Relaxed structures: Al0.625Ga0.375As/In0.25Al0.75P on In0.25Al0.75P(001)

Each layer is strained to the substrate's lattice, and an alloy is one quasirandom cell.

Bulk Al0.625Ga0.375As, strained in its (001) plane (Al0.625Ga0.375As), relaxed in r2SCAN+rVV10:
{"group": "Pm", "cell": {"a": 7.876, "b": 7.876, "c": 11.49, "beta": 90.0}, "sites": [["Al", "1a", 0.0003, 0, 0.5627], ["Al", "1a", 0.5005, 0, 0.0627], ["Al", "1a", 0.9996, 0, 0.0623], ["Al", "1b", 0.9996, 0.5, 0.062], ["Al", "2c", 0.25, 0.2501, 0.812], ["Al", "2c", 0.2501, 0.2502, 0.3127], ["Al", "2c", 0.7499, 0.2502, 0.3127], ["As", "1a", 0.2499, 0, 0.6876], ["As", "1a", 0.25, 0, 0.1875], ["As", "1a", 0.7501, 0, 0.1879], ["As", "1a", 0.7503, 0, 0.6876], ["As", "1b", 0.2497, 0.5, 0.1873], ["As", "1b", 0.25, 0.5, 0.6874], ["As", "1b", 0.75, 0.5, 0.6875], ["As", "1b", 0.7502, 0.5, 0.1876], ["As", "2c", 0.0003, 0.25, 0.9372], ["As", "2c", 0.4995, 0.2497, 0.9374], ["As", "2c", 0.5001, 0.25, 0.4377], ["As", "2c", 0.9999, 0.2498, 0.4376], ["Ga", "1a", 0.5001, 0, 0.5629], ["Ga", "1b", 0.0001, 0.5, 0.5626], ["Ga", "1b", 0.5, 0.5, 0.5627], ["Ga", "1b", 0.5004, 0.5, 0.0622], ["Ga", "2c", 0.7497, 0.2501, 0.8124]]}

A superlattice of the two layers (34 Al, 24 As, 7 Ga, 7 In and 24 P atoms), relaxed in r2SCAN:
96
Lattice="7.8758 0 0 0 7.8758 0 0 0 33.9106" pbc="T T T"
Al 7.839 0.004 0.737
Al 7.842 3.935 0.741
Al 3.973 0.005 0.752
Ga 3.976 3.934 0.793
As 1.965 0.004 2.141
As 5.91 0.002 2.219
As 1.957 3.935 2.159
As 5.926 3.936 2.237
Al 1.967 1.966 3.597
Al 5.911 1.966 3.648
Al 1.967 5.911 3.592
Al 5.911 5.911 3.645
As 3.927 1.968 5.05
As 3.926 5.908 5.047
As 0.014 1.965 5.054
As 0.014 5.911 5.051
Al 0.01 -0.001 6.484
Ga 3.934 0 6.487
Ga 0.008 3.939 6.483
Ga 3.932 3.939 6.483
As 1.967 0 7.919
As 5.913 0 7.91
As 1.97 3.938 7.921
As 5.908 3.938 7.913
Al 1.967 1.967 9.342
Ga 5.908 1.967 9.348
Al 1.967 5.909 9.342
Ga 5.908 5.909 9.348
As 0.007 1.966 10.786
As 3.932 1.956 10.771
As 0.007 5.91 10.786
As 3.932 5.92 10.77
Al 0.005 -0.001 12.226
Al 3.937 -0.001 12.223
Al 0.005 3.939 12.214
Ga 3.936 3.938 12.177
As 1.989 3.939 13.639
As 5.889 3.939 13.612
As 5.906 7.875 13.65
As 1.975 7.874 13.676
Al 1.998 1.985 15.095
Al 5.884 1.985 15.055
Al 1.998 5.891 15.101
Al 5.884 5.89 15.059
As 7.858 2.075 16.446
As 7.857 5.801 16.454
As 3.964 1.968 16.55
As 3.965 5.908 16.558
Al 3.98 0.004 18.001
In 7.828 0.004 17.975
Al 3.973 3.934 17.997
Al 7.836 3.934 17.994
P 1.964 3.935 19.24
P 2.06 0.002 19.322
P 5.905 3.928 19.418
P 5.81 0.01 19.502
In 1.98 1.988 20.832
Al 5.891 1.983 20.834
In 1.981 5.887 20.824
Al 5.892 5.893 20.792
P 7.758 5.906 22.234
P 4.035 1.977 22.294
P 7.776 1.969 22.272
P 4.055 5.896 22.256
Al 3.98 3.954 23.586
Al 7.824 3.954 23.583
Al 3.983 7.857 23.59
Al 7.827 7.858 23.586
P 1.974 4.036 24.833
P 1.968 7.778 24.856
P 5.892 3.938 24.969
P 5.906 7.875 24.991
In 1.989 1.981 26.306
Al 5.89 1.982 26.309
Al 1.985 5.893 26.294
Al 5.892 5.893 26.307
P 7.867 5.81 27.599
P 7.765 2.064 27.694
P 3.951 5.907 27.683
P 4.052 1.966 27.778
Al 3.984 3.958 29.068
Al 7.823 3.961 29.068
Al 3.989 7.855 29.076
In 7.814 7.851 29.082
P 1.966 3.943 30.294
P 2.067 7.873 30.393
P 5.902 3.961 30.506
P 5.796 7.859 30.608
In 1.988 1.998 31.885
Al 5.886 1.993 31.888
In 1.989 5.88 31.895
Al 5.886 5.886 31.921
P 7.775 1.973 33.313
P 7.782 5.904 33.33
P 4.037 1.99 33.355
P 4.032 5.887 33.372
